Relaxed surfaces of Sc3SbS (C2/c)

Miller indices refer to the conventional cell with roughly a = 11.0 Å, b = 13.1 Å, c = 6.1 Å, beta = 97.0°. A slab's termination, or an adsorbate's site, needn't be the most stable one. Unless it was free, the lattice is the bulk crystal's, which may come from another functional.

A (101) slab (12 S, 12 Sb and 36 Sc atoms), relaxed in RPBE:
60
Lattice="13.2507 0 0 0 13.3881 0 0 0 21.0679" pbc="T T F"
Sb 0.994 4.661 7.53
Sb 5.631 11.355 7.53
S 1.004 0.516 7.73
S 10.427 0.595 7.668
S 5.622 7.21 7.73
S 9.449 7.289 7.668
Sc 11.332 5.516 7.863
Sc 8.544 12.21 7.863
Sb 5.608 3.051 7.999
Sc 7.449 5.515 8.02
Sb 1.018 9.745 7.999
Sc 12.427 12.209 8.02
Sc 2.735 2.341 8.051
Sc 12.347 2.304 8.066
Sc 3.89 9.035 8.051
Sc 7.529 8.998 8.066
Sc 3.78 5.486 8.369
Sc 2.845 12.18 8.369
Sc 8.576 2.404 8.81
Sc 11.3 9.098 8.81
Sc 4.888 0.739 10.129
Sc 1.738 7.433 10.129
Sb 12.128 6.638 10.335
Sb 7.748 13.332 10.335
Sc 10.645 0.613 10.427
Sc 9.231 7.307 10.427
Sc 0.978 0.483 10.496
S 2.841 2.327 10.534
S 12.494 2.327 10.534
Sc 5.648 7.177 10.496
S 3.784 9.021 10.534
S 7.382 9.021 10.534
Sc 10.645 4.042 10.641
Sc 0.978 4.171 10.572
Sc 9.231 10.736 10.641
Sc 5.648 10.865 10.572
Sb 7.748 4.711 10.733
Sb 12.128 11.405 10.733
Sc 4.888 3.916 10.939
Sc 1.738 10.61 10.939
Sc 8.576 2.25 12.258
Sc 11.3 8.944 12.258
Sc 2.845 5.863 12.699
Sc 3.78 12.557 12.699
Sc 2.735 2.314 13.017
Sc 12.347 2.35 13.002
Sc 12.427 5.834 13.047
Sc 3.89 9.008 13.017
Sc 7.529 9.044 13.002
Sc 7.449 12.528 13.047
Sb 5.608 1.604 13.069
Sb 1.018 8.298 13.069
Sc 8.544 5.832 13.205
Sc 11.332 12.526 13.205
S 1.004 4.139 13.338
S 5.622 10.833 13.338
S 10.427 4.06 13.4
S 9.449 10.754 13.4
Sb 5.631 6.687 13.538
Sb 0.994 13.381 13.538

A (101) slab with N added as an adsorbate (1 N, 12 S, 12 Sb and 36 Sc atoms), relaxed in RPBE with the first 36 atoms held:
61
Lattice="13.2507 0 0 0 13.3881 0 0 0 21.0679" pbc="T T F"
Sb 0.994 4.661 6.28
Sb 5.631 11.355 6.28
S 10.427 0.595 6.418
S 9.449 7.289 6.418
S 1.004 0.516 6.48
S 5.622 7.21 6.48
Sc 11.332 5.516 6.613
Sc 8.544 12.21 6.613
Sb 5.608 3.051 6.749
Sb 1.018 9.745 6.749
Sc 2.735 2.341 6.801
Sc 12.347 2.304 6.816
Sc 7.449 5.515 6.77
Sc 3.89 9.035 6.801
Sc 7.529 8.998 6.816
Sc 12.427 12.209 6.77
Sc 3.78 5.486 7.119
Sc 2.845 12.18 7.119
Sc 8.576 2.404 7.56
Sc 11.3 9.098 7.56
Sc 4.888 0.739 8.879
Sc 1.738 7.433 8.879
Sb 12.128 6.638 9.085
Sb 7.748 13.332 9.085
Sc 0.978 0.483 9.246
Sc 10.645 0.613 9.177
Sc 5.648 7.177 9.246
Sc 9.231 7.307 9.177
S 2.841 2.327 9.284
S 12.494 2.327 9.284
Sc 0.978 4.171 9.322
S 3.784 9.021 9.284
S 7.382 9.021 9.284
Sc 5.648 10.865 9.322
Sc 10.645 4.042 9.391
Sc 9.231 10.736 9.391
Sb 7.751 4.71 9.489
Sb 12.132 11.387 9.498
Sc 4.895 3.921 9.697
Sc 1.756 10.622 9.681
Sc 8.589 2.236 10.997
Sc 11.034 8.833 11.151
Sc 2.86 5.862 11.456
N 9.42 7.591 11.51
Sc 3.801 12.537 11.463
Sc 12.379 2.333 11.744
Sc 7.694 8.947 11.718
Sb 5.617 1.601 11.824
Sc 2.76 2.295 11.764
Sc 12.494 5.794 11.781
Sb 1.019 8.277 11.813
Sc 3.893 9.002 11.76
Sc 7.404 12.538 11.792
Sc 8.595 5.856 11.97
Sc 11.36 12.557 11.951
S 1.046 4.118 12.095
S 5.644 10.797 12.105
S 10.471 4.06 12.163
S 9.442 10.849 12.171
Sb 5.642 6.658 12.276
Sb 1.016 13.374 12.296

A (101) slab with H added as an adsorbate (1 H, 12 S, 12 Sb and 36 Sc atoms), relaxed in RPBE with the first 36 atoms held:
61
Lattice="13.2507 0 0 0 13.3881 0 0 0 21.0679" pbc="T T F"
Sb 0.994 4.661 6.28
Sb 5.631 11.355 6.28
S 10.427 0.595 6.418
S 9.449 7.289 6.418
S 1.004 0.516 6.48
S 5.622 7.21 6.48
Sc 11.332 5.516 6.613
Sc 8.544 12.21 6.613
Sb 5.608 3.051 6.749
Sb 1.018 9.745 6.749
Sc 2.735 2.341 6.801
Sc 12.347 2.304 6.816
Sc 7.449 5.515 6.77
Sc 3.89 9.035 6.801
Sc 7.529 8.998 6.816
Sc 12.427 12.209 6.77
Sc 3.78 5.486 7.119
Sc 2.845 12.18 7.119
Sc 8.576 2.404 7.56
Sc 11.3 9.098 7.56
Sc 4.888 0.739 8.879
Sc 1.738 7.433 8.879
Sb 12.128 6.638 9.085
Sb 7.748 13.332 9.085
Sc 0.978 0.483 9.246
Sc 10.645 0.613 9.177
Sc 5.648 7.177 9.246
Sc 9.231 7.307 9.177
S 2.841 2.327 9.284
S 12.494 2.327 9.284
Sc 0.978 4.171 9.322
S 3.784 9.021 9.284
S 7.382 9.021 9.284
Sc 5.648 10.865 9.322
Sc 10.645 4.042 9.391
Sc 9.231 10.736 9.391
Sb 7.742 4.712 9.478
Sb 12.127 11.409 9.482
Sc 4.882 3.919 9.696
Sc 1.707 10.605 9.764
Sc 8.557 2.256 11.004
Sc 11.31 8.945 11.01
Sc 2.834 5.873 11.482
H 2.762 10.782 11.479
Sc 3.771 12.529 11.457
Sc 7.539 9.038 11.749
Sb 5.592 1.607 11.81
Sc 2.715 2.311 11.774
Sc 12.331 2.365 11.752
Sc 12.395 5.812 11.802
Sb 0.979 8.215 11.843
Sc 3.844 9.067 11.751
Sc 7.464 12.539 11.797
Sc 8.507 5.828 11.958
Sc 11.336 12.524 11.957
S 0.993 4.139 12.081
S 9.457 10.749 12.146
S 5.647 10.834 12.079
S 10.391 4.054 12.154
Sb 0.952 0.06 12.318
Sb 5.61 6.708 12.29

A (101) slab with H added as an adsorbate (1 H, 12 S, 12 Sb and 36 Sc atoms), relaxed in RPBE with the first 36 atoms held:
61
Lattice="13.2507 0 0 0 13.3881 0 0 0 21.0679" pbc="T T F"
Sb 0.994 4.661 6.28
Sb 5.631 11.355 6.28
S 10.427 0.595 6.418
S 9.449 7.289 6.418
S 1.004 0.516 6.48
S 5.622 7.21 6.48
Sc 11.332 5.516 6.613
Sc 8.544 12.21 6.613
Sb 5.608 3.051 6.749
Sb 1.018 9.745 6.749
Sc 2.735 2.341 6.801
Sc 12.347 2.304 6.816
Sc 7.449 5.515 6.77
Sc 3.89 9.035 6.801
Sc 7.529 8.998 6.816
Sc 12.427 12.209 6.77
Sc 3.78 5.486 7.119
Sc 2.845 12.18 7.119
Sc 8.576 2.404 7.56
Sc 11.3 9.098 7.56
Sc 4.888 0.739 8.879
Sc 1.738 7.433 8.879
Sb 12.128 6.638 9.085
Sb 7.748 13.332 9.085
Sc 0.978 0.483 9.246
Sc 10.645 0.613 9.177
Sc 5.648 7.177 9.246
Sc 9.231 7.307 9.177
S 2.841 2.327 9.284
S 12.494 2.327 9.284
Sc 0.978 4.171 9.322
S 3.784 9.021 9.284
S 7.382 9.021 9.284
Sc 5.648 10.865 9.322
Sc 10.645 4.042 9.391
Sc 9.231 10.736 9.391
Sb 7.749 4.709 9.486
Sb 12.132 11.397 9.485
Sc 4.888 3.914 9.686
Sc 1.741 10.609 9.689
Sc 8.581 2.247 11.01
Sc 11.268 8.927 11.025
H 9.199 7.71 11.338
Sc 2.856 5.858 11.456
Sc 3.785 12.552 11.452
Sc 7.533 9.032 11.729
Sb 5.615 1.599 11.817
Sc 2.744 2.305 11.765
Sc 12.345 2.344 11.753
Sc 12.457 5.817 11.801
Sb 1.02 8.289 11.82
Sc 3.898 9.004 11.765
Sc 7.452 12.518 11.799
Sc 8.571 5.84 11.939
Sc 11.341 12.514 11.959
S 1.019 4.128 12.089
S 5.619 10.835 12.099
S 10.436 4.064 12.157
S 9.457 10.737 12.156
Sb 5.649 6.678 12.298
Sb 0.996 13.377 12.289

A (101) slab with OH added as an adsorbate (1 H, 1 O, 12 S, 12 Sb and 36 Sc atoms), relaxed in RPBE with the first 36 atoms held:
62
Lattice="13.2507 0 0 0 13.3881 0 0 0 21.0679" pbc="T T F"
Sb 0.994 4.661 6.28
Sb 5.631 11.355 6.28
S 10.427 0.595 6.418
S 9.449 7.289 6.418
S 1.004 0.516 6.48
S 5.622 7.21 6.48
Sc 11.332 5.516 6.613
Sc 8.544 12.21 6.613
Sb 5.608 3.051 6.749
Sb 1.018 9.745 6.749
Sc 2.735 2.341 6.801
Sc 12.347 2.304 6.816
Sc 7.449 5.515 6.77
Sc 3.89 9.035 6.801
Sc 7.529 8.998 6.816
Sc 12.427 12.209 6.77
Sc 3.78 5.486 7.119
Sc 2.845 12.18 7.119
Sc 8.576 2.404 7.56
Sc 11.3 9.098 7.56
Sc 4.888 0.739 8.879
Sc 1.738 7.433 8.879
Sb 12.128 6.638 9.085
Sb 7.748 13.332 9.085
Sc 0.978 0.483 9.246
Sc 10.645 0.613 9.177
Sc 5.648 7.177 9.246
Sc 9.231 7.307 9.177
S 2.841 2.327 9.284
S 12.494 2.327 9.284
Sc 0.978 4.171 9.322
S 3.784 9.021 9.284
S 7.382 9.021 9.284
Sc 5.648 10.865 9.322
Sc 10.645 4.042 9.391
Sc 9.231 10.736 9.391
Sb 7.761 4.753 9.55
Sb 12.135 11.422 9.472
Sc 4.89 3.956 9.718
Sc 1.736 10.606 9.685
Sc 11.371 8.948 10.945
Sc 8.577 2.256 11.009
Sc 2.766 5.854 11.433
Sc 3.778 12.541 11.452
Sb 5.604 1.583 11.82
Sc 2.733 2.301 11.765
Sc 12.333 2.337 11.753
Sc 12.42 5.836 11.786
Sb 1.006 8.313 11.824
Sc 3.881 8.965 11.758
Sc 7.507 8.956 11.833
Sc 7.426 12.509 11.794
Sc 11.325 12.517 11.951
S 0.98 4.115 12.092
Sc 8.71 6.04 12.105
S 5.617 10.791 12.1
S 9.45 10.752 12.131
S 10.418 4.055 12.161
Sb 5.498 6.508 12.165
Sb 0.989 13.373 12.29
O 8.483 7.703 13.309
H 9.302 8.112 13.638

A (101) slab with OH added as an adsorbate (1 H, 1 O, 12 S, 12 Sb and 36 Sc atoms), relaxed in RPBE with the first 36 atoms held:
62
Lattice="13.2507 0 0 0 13.3881 0 0 0 21.0679" pbc="T T F"
Sb 0.994 4.661 6.28
Sb 5.631 11.355 6.28
S 10.427 0.595 6.418
S 9.449 7.289 6.418
S 1.004 0.516 6.48
S 5.622 7.21 6.48
Sc 11.332 5.516 6.613
Sc 8.544 12.21 6.613
Sb 5.608 3.051 6.749
Sb 1.018 9.745 6.749
Sc 2.735 2.341 6.801
Sc 12.347 2.304 6.816
Sc 7.449 5.515 6.77
Sc 3.89 9.035 6.801
Sc 7.529 8.998 6.816
Sc 12.427 12.209 6.77
Sc 3.78 5.486 7.119
Sc 2.845 12.18 7.119
Sc 8.576 2.404 7.56
Sc 11.3 9.098 7.56
Sc 4.888 0.739 8.879
Sc 1.738 7.433 8.879
Sb 12.128 6.638 9.085
Sb 7.748 13.332 9.085
Sc 0.978 0.483 9.246
Sc 10.645 0.613 9.177
Sc 5.648 7.177 9.246
Sc 9.231 7.307 9.177
S 2.841 2.327 9.284
S 12.494 2.327 9.284
Sc 0.978 4.171 9.322
S 3.784 9.021 9.284
S 7.382 9.021 9.284
Sc 5.648 10.865 9.322
Sc 10.645 4.042 9.391
Sc 9.231 10.736 9.391
Sb 7.741 4.712 9.471
Sb 12.141 11.418 9.499
Sc 4.883 3.922 9.7
Sc 1.717 10.587 9.682
Sc 8.545 2.26 10.996
Sc 11.311 8.943 11.019
Sc 2.822 5.87 11.502
Sc 3.805 12.55 11.466
Sc 7.565 9.03 11.744
O 2.587 10.835 11.748
Sb 5.598 1.634 11.816
Sc 2.71 2.316 11.781
Sc 12.29 2.405 11.753
Sc 12.354 5.784 11.803
Sc 3.859 9.063 11.752
Sc 7.505 12.547 11.8
Sb 0.925 8.11 11.865
Sc 8.472 5.821 11.961
Sc 11.333 12.548 11.972
S 0.981 4.143 12.065
S 9.474 10.745 12.148
S 5.697 10.833 12.062
S 10.344 4.053 12.166
Sb 5.607 6.693 12.297
H 1.804 10.933 12.329
Sb 0.865 0.19 12.399

A (101) slab with Sc2 beyond the crystal's formula (16 S, 16 Sb and 50 Sc atoms), relaxed in r2SCAN:
82
Lattice="13.1053 0 0 0 13.2583 0 0 0 26.3917" pbc="T T F"
Sb 0.766 11.197 8.641
Sb 5.447 4.888 8.91
Sc 0.69 0.704 9.065
S 5.506 0.818 9.124
S 0.808 7.387 9.141
S 10.09 7.557 9.137
S 9.203 0.862 9.193
Sb 0.898 3.504 9.277
Sc 8.249 5.787 9.327
Sc 10.98 12.342 9.258
Sc 12.019 5.771 9.394
Sc 2.634 9.14 9.388
Sc 3.706 2.539 9.463
Sc 7.376 2.59 9.486
Sc 12.031 9.117 9.521
Sb 5.449 9.973 9.482
Sc 2.717 5.757 9.629
Sc 7.257 12.348 9.598
Sc 3.562 12.45 9.714
Sc 11.121 2.542 10.068
Sc 8.353 9.319 10.301
Sc 4.654 7.614 11.385
Sb 12.105 0.223 11.676
Sc 5.509 0.858 11.772
Sc 2.045 0.96 11.8
Sb 7.583 6.847 11.84
Sc 0.88 7.41 11.807
Sc 0.903 11.111 11.773
Sc 9.192 0.853 11.903
S 3.789 2.78 11.95
Sc 9.163 4.264 11.899
Sc 5.684 4.448 11.879
Sc 10.412 7.515 11.878
S 2.692 9.258 11.87
S 7.336 2.538 11.972
S 12.291 9.2 12.014
Sc 10.496 10.927 12.017
Sb 12.018 4.96 12.074
Sb 7.639 11.62 12.302
Sc 4.663 10.984 12.36
Sc 1.811 4.355 12.55
Sc 11.294 2.586 13.842
Sc 8.442 9.216 14.031
Sb 5.466 8.58 14.09
Sb 1.087 1.982 14.318
S 9.316 4.162 14.442
S 5.769 4.404 14.42
Sc 2.61 9.274 14.375
S 0.814 11 14.377
Sc 7.421 2.493 14.513
Sc 3.942 2.678 14.493
Sc 3.913 6.089 14.489
S 10.413 10.942 14.522
Sc 2.693 12.685 14.514
Sb 5.523 0.095 14.552
Sc 11.06 5.982 14.591
Sc 7.596 6.083 14.62
Sc 12.202 9.089 14.619
Sc 12.226 12.79 14.585
Sb 1 6.719 14.715
Sc 8.452 12.586 15.006
Sc 4.753 10.881 16.09
Sc 1.984 4.4 16.324
Sc 9.544 7.75 16.678
Sc 10.388 1.185 16.762
Sc 5.848 7.852 16.794
Sc 5.729 4.351 16.906
Sc 9.399 4.403 16.929
Sb 7.656 10.227 16.91
Sc 1.075 11.083 16.871
Sc 1.086 1.171 16.998
Sc 10.472 11.06 17.004
Sc 4.856 1.155 17.065
Sb 12.208 3.438 17.115
Sc 2.125 7.858 17.133
S 3.902 6.08 17.199
S 7.599 6.124 17.267
Sc 12.415 6.238 17.326
S 3.015 12.643 17.254
S 12.298 12.813 17.25
Sb 7.659 2.053 17.481
Sb 12.339 9.003 17.75

A (101) slab with Sc4 beyond the crystal's formula (16 S, 16 Sb and 52 Sc atoms), relaxed in r2SCAN:
84
Lattice="13.1053 0 0 0 13.2583 0 0 0 26.3917" pbc="T T F"
Sb 5.653 4.536 8.647
Sb 0.9 11.165 8.647
Sc 0.787 0.681 9.068
S 9.352 0.864 9.1
Sc 5.766 7.31 9.068
S 10.306 7.493 9.1
S 5.588 0.712 9.228
Sc 8.555 5.675 9.169
S 0.965 7.341 9.228
Sc 11.103 12.305 9.169
Sb 1.044 3.48 9.393
Sc 12.193 5.721 9.439
Sb 5.509 10.109 9.393
Sc 7.465 12.351 9.439
Sc 3.785 2.446 9.472
Sc 7.473 2.447 9.503
Sc 2.767 9.075 9.472
Sc 12.185 9.076 9.503
Sc 2.96 5.777 9.746
Sc 3.593 12.407 9.746
Sc 11.174 2.584 10.043
Sc 8.484 9.213 10.043
Sb 12.137 0.215 11.608
Sb 7.521 6.844 11.608
Sc 2.109 0.926 11.815
Sc 9.245 0.867 11.824
Sc 5.653 4.484 11.779
Sc 10.412 7.497 11.824
Sc 4.444 7.555 11.815
Sc 0.9 11.113 11.779
Sc 5.635 0.783 11.886
Sc 9.166 4.28 11.897
Sc 0.917 7.412 11.886
Sc 10.492 10.909 11.897
S 7.356 2.558 11.998
S 3.876 2.699 11.966
S 12.302 9.187 11.998
S 2.677 9.329 11.966
Sb 12.042 4.949 12.12
Sb 7.616 11.578 12.12
Sc 1.896 4.34 12.488
Sc 4.657 10.969 12.488
Sc 11.21 2.602 13.904
Sc 8.448 9.231 13.904
Sb 1.063 1.993 14.271
Sb 5.49 8.622 14.271
S 9.23 4.242 14.426
S 5.75 4.384 14.393
S 10.428 10.872 14.426
S 0.803 11.013 14.393
Sc 3.939 2.662 14.495
Sc 7.47 6.159 14.506
Sc 2.613 9.291 14.495
Sc 12.188 12.788 14.506
Sc 7.453 2.457 14.612
Sc 10.997 6.015 14.576
Sc 3.86 6.074 14.567
Sc 12.205 9.087 14.612
Sc 8.661 12.645 14.576
Sc 2.693 12.704 14.567
Sb 5.585 0.097 14.783
Sb 0.968 6.727 14.783
Sc 1.931 4.358 16.349
Sc 4.622 10.987 16.349
Sc 10.146 1.164 16.646
Sc 9.512 7.794 16.646
Sc 5.632 4.495 16.889
Sc 9.32 4.496 16.92
Sc 0.921 11.124 16.889
Sc 10.338 11.125 16.92
Sc 0.913 1.22 16.952
Sb 12.061 3.462 16.998
Sc 5.64 7.849 16.952
Sb 7.597 10.091 16.998
Sc 4.55 1.266 17.223
S 7.518 6.23 17.164
Sc 2.003 7.896 17.223
S 12.14 12.859 17.164
S 3.753 6.078 17.292
Sc 12.319 6.261 17.323
S 2.799 12.707 17.292
Sc 7.339 12.89 17.323
Sb 7.452 2.406 17.745
Sb 12.206 9.035 17.745

A (101) slab with S2Sc2 beyond the crystal's formula (18 S, 16 Sb and 50 Sc atoms), relaxed in r2SCAN:
84
Lattice="13.1053 0 0 0 13.2583 0 0 0 27.4771" pbc="T T F"
S 3.225 0.889 7.787
Sc 1.075 0.891 8.809
Sb 5.554 4.925 9.426
Sb 0.886 11.354 9.359
S 0.875 7.442 9.575
S 5.864 0.84 9.708
Sc 3.885 2.45 9.687
S 9.433 0.924 9.847
S 10.175 7.549 9.754
Sc 3.765 12.549 9.767
Sc 8.318 5.818 9.939
Sc 2.709 9.19 9.898
Sc 11.265 12.487 9.944
Sb 0.973 3.463 10.03
Sc 12.089 9.18 10.046
Sb 5.546 10.017 9.978
Sc 7.596 2.65 10.081
Sc 2.791 5.785 10.121
Sc 12.155 5.783 10.068
Sc 7.551 12.343 10.127
Sc 11.313 2.582 10.842
Sc 8.351 9.272 10.889
Sc 4.724 7.642 11.86
Sc 1.94 0.985 12.014
Sc 5.554 0.863 12.249
Sc 0.98 7.464 12.218
S 3.791 2.739 12.299
Sc 5.707 4.431 12.382
S 2.749 9.311 12.375
Sc 0.886 11.072 12.401
Sb 12.085 0.195 12.458
Sb 7.616 6.845 12.456
Sc 10.453 7.517 12.48
S 12.311 9.19 12.529
Sc 9.251 0.862 12.557
S 7.379 2.537 12.553
Sc 9.176 4.283 12.597
Sc 10.477 10.901 12.579
Sb 11.979 4.992 12.767
Sc 1.772 4.343 12.943
Sc 4.665 11.02 12.851
Sb 7.64 11.63 12.853
Sc 11.333 2.599 14.534
Sb 5.465 8.57 14.624
Sc 8.44 9.18 14.626
Sb 1.126 1.95 14.711
Sc 3.929 2.659 14.88
S 5.726 4.405 14.924
Sc 3.855 6.079 14.92
Sc 2.628 9.299 14.898
S 0.795 11.01 14.948
Sb 5.489 0.097 15.021
Sb 1.02 6.747 15.019
Sc 2.652 12.683 14.997
Sc 7.398 2.511 15.096
Sc 12.219 9.128 15.077
S 10.356 10.889 15.102
S 9.314 4.202 15.178
Sc 7.551 6.079 15.228
Sc 12.125 12.736 15.259
Sc 11.165 5.957 15.464
Sc 8.381 12.558 15.617
Sc 1.793 4.36 16.635
Sc 4.754 10.929 16.588
Sc 5.555 7.857 17.35
Sc 0.95 1.159 17.409
Sc 10.314 1.157 17.356
Sb 12.132 3.479 17.447
Sc 5.509 4.292 17.396
Sc 1.016 11.02 17.431
Sc 4.788 1.123 17.538
Sc 1.841 7.713 17.533
Sb 7.559 10.183 17.499
S 3.673 6.018 17.631
Sc 10.396 11.01 17.579
Sc 9.34 7.651 17.71
S 2.931 12.651 17.723
Sc 9.221 4.491 17.79
S 7.241 6.102 17.769
S 12.23 12.758 17.902
Sb 7.551 2.017 18.051
Sb 12.22 8.846 18.118
Sc 12.031 6.051 18.668
S 9.88 6.053 19.69

A (101) slab with SSbSc beyond the crystal's formula (20 S, 20 Sb and 58 Sc atoms), relaxed in r2SCAN:
98
Lattice="13.1053 0 0 0 13.2583 0 0 0 26.0472" pbc="T T F"
Sb 12.068 6.38 7.501
Sb 7.644 12.9 7.514
S 12.091 2.275 7.699
S 7.486 8.847 7.662
S 3.696 8.998 7.678
S 2.665 2.383 7.823
Sc 1.831 7.252 7.892
Sc 5.708 10.632 7.943
Sc 9.293 10.603 8.024
Sc 0.78 0.607 8.131
Sc 0.828 4.062 8.058
Sc 10.347 4.063 8.063
Sb 7.512 4.772 8.096
Sc 5.65 7.179 8.102
Sb 12.101 11.389 8.067
Sc 10.279 0.538 8.269
Sc 9.318 7.168 8.26
Sc 4.593 4.003 8.744
Sc 1.731 10.687 8.926
Sc 8.317 2.462 10.085
Sc 11.283 9.052 10.068
Sb 5.442 1.618 10.225
Sc 7.553 8.883 10.346
Sc 2.628 2.347 10.442
Sc 12.007 2.26 10.371
Sb 1.078 8.266 10.414
Sc 3.924 9.019 10.366
S 5.803 10.695 10.396
Sc 7.566 12.506 10.43
S 0.732 3.995 10.526
Sc 2.59 5.717 10.513
Sc 12.14 5.857 10.471
S 9.363 10.706 10.525
Sc 3.939 12.377 10.484
S 10.272 4.119 10.556
Sb 5.412 6.501 10.831
Sb 1.129 13.097 10.841
Sc 8.306 5.773 11.017
Sc 11.374 12.352 11.003
Sc 4.65 4.034 12.408
Sc 1.936 10.636 12.475
Sb 7.59 3.356 12.832
Sb 12.06 9.973 12.843
Sc 5.67 10.616 12.874
Sc 5.698 0.946 13.032
Sc 9.267 0.852 12.958
Sc 0.854 3.948 13.016
S 2.697 5.735 13.049
S 12.221 5.758 13.049
Sc 10.408 7.489 12.988
S 3.856 12.416 12.998
S 7.437 12.394 12.998
Sc 10.391 4.041 13.09
Sc 9.25 10.663 13.059
Sb 12.068 1.538 13.215
Sc 0.882 7.536 13.173
Sb 7.598 8.179 13.204
Sc 1.902 0.86 13.639
Sc 4.616 7.516 13.572
Sc 8.284 5.8 15.044
Sc 11.352 12.379 15.03
Sb 5.423 5.055 15.207
Sb 1.141 11.651 15.216
S 9.386 0.774 15.491
S 5.821 0.899 15.522
S 10.295 7.446 15.522
Sc 3.962 12.435 15.535
Sc 3.925 2.546 15.605
Sc 12.092 5.646 15.617
Sc 2.613 5.775 15.563
Sb 5.475 9.886 15.633
Sc 7.518 12.295 15.576
Sc 7.651 2.634 15.676
S 0.75 7.457 15.651
Sc 2.629 9.133 15.681
Sc 12.105 9.269 15.701
Sb 1.111 3.276 15.822
Sc 11.341 2.431 15.962
Sc 8.375 9.1 15.979
Sc 4.822 7.465 17.121
Sc 1.959 0.891 17.303
Sc 9.378 4.355 17.778
Sc 10.339 10.984 17.787
Sc 5.773 4.287 17.916
Sc 0.903 10.972 17.945
Sb 12.146 0.122 17.951
Sc 5.724 0.832 17.989
Sc 9.31 0.831 17.984
Sb 7.557 6.763 17.98
Sc 10.364 7.549 18.023
Sc 0.845 7.52 18.104
S 3.888 2.511 18.224
Sc 4.722 10.9 18.155
S 7.567 2.618 18.348
S 2.857 9.153 18.37
S 12.172 9.305 18.386
Sb 12.014 5.252 18.533
Sb 7.59 11.772 18.546

A (101) slab with S2 beyond the crystal's formula (18 S, 16 Sb and 48 Sc atoms), relaxed in r2SCAN:
82
Lattice="13.1053 0 0 0 13.2583 0 0 0 27.4771" pbc="T T F"
S 10.656 12.405 9.163
Sb 12.274 9.545 9.34
Sb 7.493 3.273 9.433
S 12.246 5.683 9.636
S 7.231 12.357 9.609
Sc 9.05 0.86 9.77
S 2.952 5.819 9.798
S 3.587 12.459 9.81
Sc 10.456 7.453 9.876
Sc 1.803 10.632 9.913
Sc 4.755 4.085 9.992
Sb 7.514 8.193 9.969
Sc 9.194 10.647 9.953
Sc 5.456 0.905 10.085
Sb 12.217 1.849 10.102
Sc 10.345 4.024 10.146
Sc 1 4.07 10.149
Sc 1.025 7.411 10.097
Sc 5.507 10.619 10.114
Sc 1.815 0.953 10.934
Sc 4.735 7.545 10.916
Sc 11.315 12.577 11.667
Sc 8.385 5.896 11.882
Sc 7.454 12.366 12.214
S 9.304 0.927 12.261
Sc 12.113 5.733 12.266
Sc 12.23 9.327 12.334
Sc 7.405 2.687 12.382
S 10.343 7.587 12.36
Sb 1.022 11.705 12.394
Sb 5.495 5.117 12.496
Sc 2.668 5.781 12.54
S 5.705 0.828 12.556
Sc 3.919 2.566 12.637
S 0.8 7.433 12.584
Sc 2.611 9.163 12.593
Sc 3.853 12.405 12.552
Sb 5.429 9.9 12.839
Sb 1.111 3.32 12.904
Sc 8.354 9.239 12.855
Sc 11.332 2.593 12.95
Sc 1.773 0.878 14.527
Sb 11.994 0.15 14.573
Sb 7.677 6.83 14.638
Sc 4.751 7.49 14.622
Sc 9.186 0.905 14.841
S 7.4 2.642 14.921
Sc 9.252 4.324 14.925
Sc 10.495 7.566 14.884
S 12.305 9.297 14.893
Sc 10.437 10.948 14.937
Sb 7.61 11.612 14.981
Sc 5.7 0.784 15.095
Sb 12.083 5.024 15.083
Sc 0.875 7.402 15.143
S 2.762 9.142 15.117
S 3.801 2.544 15.216
Sc 0.992 10.996 15.212
Sc 5.651 4.363 15.263
Sc 4.72 10.833 15.595
Sc 1.79 4.152 15.81
Sc 11.291 2.518 16.543
Sc 8.37 9.184 16.562
Sc 2.76 12.705 17.331
Sc 12.105 12.659 17.328
Sb 0.889 1.622 17.375
Sc 7.65 2.566 17.392
Sc 7.598 6.11 17.363
Sc 12.08 9.318 17.38
Sc 3.912 6.082 17.524
Sb 5.591 8.536 17.508
Sc 8.35 12.644 17.485
Sc 11.302 6.097 17.564
Sc 2.649 9.276 17.601
Sc 4.055 2.611 17.707
S 9.518 4.271 17.667
S 10.153 10.91 17.68
S 0.859 11.047 17.841
S 5.875 4.372 17.868
Sb 5.612 0.198 18.045
Sb 0.831 7.184 18.137
S 2.45 4.324 18.315
